Relaxed structures from a DFT study of the reaction Si-O + H2 → Si-H + H-O of one molecule with one Si-O bond in borophosphosilicate glass with three B and two P to 14 Si (modelled as Si28B6P4O75)

They can include metastable forms, forms that only their symmetry keeps from distorting, and reference structures, such as a clean host or a free molecule. Many lattices were held, and may come from another functional. Learned potentials proposed many of the starting structures, and made any amorphous part.

A cell of the film with the gas or its products, at a minimum along the reaction's path (6 B, 2 H, 75 O, 4 P and 28 Si atoms), relaxed in r2SCAN+rVV10:
115
Lattice="11.586 -0.1033 0.2494 -0.1051 11.793 0.2544 0.2481 0.2535 11.7058" pbc="T T T"
Si 7.199 2.374 0.367
O -0.075 9.674 0.458
Si 1.767 6.923 0.764
O 2.071 8.544 0.86
O 0.191 6.69 0.973
O 1.86 11.021 0.973
O 5.868 1.807 1.12
B 5.888 7.798 1.24
O 9.521 8.014 1.153
O 7.844 3.534 1.27
O 6.977 10.721 1.427
Si 5.364 10.484 1.467
O 5.127 8.887 1.604
O 0.102 0.943 1.685
O 9.456 5.491 1.894
O 2.647 6.162 1.895
Si 10.329 6.817 1.89
Si 1.434 0.096 1.991
O 6.085 6.818 2.175
O 2.617 1.118 2.323
O 10.147 2.935 2.307
Si 8.955 4.025 2.326
Si 5.545 1.141 2.56
O 4.866 11.402 2.708
O 9.291 0.432 2.87
Si 10.537 1.48 2.867
B 3.144 1.789 3.374
O 4.481 2.052 3.365
O 10.639 7.322 3.441
O 1.01 10.868 3.448
O 6.855 1.148 3.481
Si 2.728 6.186 3.52
O 8.294 4.105 3.798
Si 5.719 7.005 3.76
Si 8.116 0.298 3.977
O 4.119 6.843 3.986
O 1.423 7.105 3.951
O 6.105 8.487 4.221
O 2.579 4.775 4.252
O 10.981 1.629 4.437
O 2.407 2.218 4.429
O 11.296 5.094 4.468
P 11.513 6.534 4.484
O 7.668 10.544 4.507
O 6.582 5.957 4.617
B 1.413 10.497 4.686
Si 7.55 4.747 5.072
O 2.692 10.741 5.098
Si 6.562 9.632 5.235
Si 2.787 3.551 5.281
O 8.605 0.989 5.356
O 0.485 9.872 5.468
O 5.29 10.579 5.596
Si 10.047 1.576 5.762
O 4.303 3.609 5.817
O 6.676 3.603 5.782
O 11.222 7.256 5.829
O 8.653 5.243 6.179
Si 3.825 10.779 6.24
B 5.506 3.134 6.279
Si 0.436 8.541 6.368
O 9.917 2.978 6.51
O 1.77 3.541 6.545
O 7.208 8.89 6.535
O 1.948 8.1 6.702
O 3.793 0.357 6.81
O 10.703 0.505 6.81
O 5.579 2.175 7.245
Si 9.399 4.291 7.275
O 3.711 9.57 7.337
B 2.868 8.534 7.626
O 10.747 4.971 7.935
O 11.18 8.671 7.945
Si 4.39 1.346 7.966
O 0.953 1.354 7.957
Si 1.739 2.785 7.977
H 5.426 10.124 8.031
Si 7.436 9.34 8.077
P 11.073 0.72 8.321
O 8.906 9.942 8.324
O 6.296 10.504 8.268
O 3.218 2.37 8.445
O 8.356 3.985 8.461
O 5.803 4.625 8.833
O 1.012 6.175 8.818
O 2.999 7.908 8.809
Si 10.37 9.636 8.924
O 0.898 3.74 8.987
O 3.529 5.346 8.977
O 10.159 1.531 9.111
O 7.21 8.123 9.105
O 11.169 11.048 9.079
O 4.933 0.549 9.234
P 11.553 4.909 9.285
B 4.861 5.511 9.262
Si 2.485 6.518 9.435
Si 7.27 4.401 9.558
O 5.207 6.626 9.994
H 5.004 9.785 10.043
O 7.649 5.82 10.279
Si 6.724 7.15 10.298
O 10.331 8.883 10.349
Si 5.508 11.133 10.325
O 2.02 10.135 10.405
O 10.763 5 10.5
O 7.039 3.246 10.647
O 7.139 11.321 10.551
O 2.427 6.612 11.033
O 6.688 7.953 11.695
O 8.443 1.371 11.847
P 1.694 10.045 11.818
O 9.435 10.79 11.839
Si 10.278 9.438 11.864
O 4.92 11.327 11.853
Si 8.046 11.593 11.871

A cell of the film after the reaction (6 B, 2 H, 75 O, 4 P and 28 Si atoms), relaxed in r2SCAN+rVV10:
115
Lattice="11.586 -0.1033 0.2494 -0.1051 11.793 0.2544 0.2481 0.2535 11.7058" pbc="T T T"
Si 7.146 2.4 0.381
Si 1.73 6.913 0.778
O 11.471 9.634 0.791
O 2.01 8.531 0.921
O 0.152 6.666 0.967
O 5.793 1.795 1.074
O 9.497 8.017 1.126
O 1.863 10.99 1.128
O 7.749 3.535 1.338
B 5.831 7.763 1.263
Si 5.303 10.433 1.427
O 6.91 10.704 1.366
O 5.074 8.85 1.648
O 0.077 0.929 1.715
O 9.405 5.482 1.866
O 2.627 6.134 1.883
Si 10.282 6.806 1.869
Si 1.39 0.09 2.111
O 6.074 6.813 2.215
O 10.077 2.912 2.274
Si 8.908 4.026 2.338
O 2.555 1.128 2.444
Si 5.491 1.118 2.519
O 4.781 11.396 2.618
O 9.278 0.384 2.886
Si 10.489 1.474 2.863
O 6.828 1.079 3.394
O 4.478 2.029 3.393
O 10.576 7.302 3.429
B 3.141 1.772 3.477
Si 2.687 6.158 3.507
O 0.925 10.901 3.593
O 8.283 4.124 3.823
Si 5.68 7.015 3.795
O 1.363 7.072 3.893
Si 8.078 0.267 3.971
O 4.081 6.79 3.993
O 2.486 4.744 4.223
O 6.003 8.51 4.268
O 10.93 1.681 4.426
O 11.232 5.053 4.402
P 11.46 6.491 4.444
O 2.456 2.191 4.573
O 7.648 10.518 4.557
O 6.576 5.994 4.654
B 1.433 10.48 4.782
Si 7.522 4.762 5.087
O 2.709 10.797 5.139
O 8.537 1.04 5.319
Si 2.742 3.6 5.327
Si 6.502 9.643 5.286
O 0.604 9.738 5.575
O 5.283 10.657 5.626
Si 9.995 1.572 5.743
O 6.629 3.62 5.78
O 4.26 3.784 5.841
O 11.206 7.181 5.817
O 8.635 5.22 6.199
B 5.432 3.197 6.254
Si 3.829 10.725 6.312
Si 0.586 8.336 6.36
O 2.096 7.788 6.546
O 9.899 2.927 6.584
O 1.708 3.605 6.579
O 7.079 8.862 6.592
O 10.645 0.415 6.705
O 3.738 0.224 6.991
O 5.446 2.175 7.151
O 3.699 9.407 7.234
Si 9.364 4.267 7.296
B 2.898 8.361 7.526
O 0.829 1.364 7.875
Si 4.322 1.366 7.979
Si 1.636 2.774 7.969
O 10.696 4.961 7.968
Si 7.607 9.427 8.014
O 7.03 10.949 8
O 11.553 8.409 8.07
O 9.214 9.515 8.098
P 11.035 0.542 8.219
O 3.11 2.349 8.439
O 8.315 3.959 8.477
H 7.519 11.616 8.509
O 5.763 4.629 8.834
O 2.88 7.884 8.786
O 0.956 6.096 8.904
Si 10.613 9.42 8.869
O 11.337 10.884 8.862
O 0.78 3.666 9.023
O 3.491 5.336 8.996
O 10.016 1.142 9.074
B 4.829 5.548 9.21
O 7.147 8.431 9.207
O 5.001 0.76 9.294
P 11.473 4.861 9.334
Si 7.24 4.467 9.549
Si 2.434 6.496 9.453
H 5.128 10.016 9.551
O 5.186 6.732 9.818
O 7.619 5.951 10.133
Si 6.671 7.272 10.225
Si 5.472 11.234 10.272
O 10.467 8.871 10.373
O 10.654 4.939 10.53
O 2.004 10.197 10.51
O 7.096 11.436 10.529
O 7.034 3.353 10.687
O 2.421 6.632 11.047
O 6.577 7.914 11.701
O 9.378 10.769 11.783
O 4.835 11.138 11.764
O 8.402 1.396 11.87
Si 10.281 9.455 11.864
P 1.665 10.067 11.917
Si 8.017 11.62 11.857
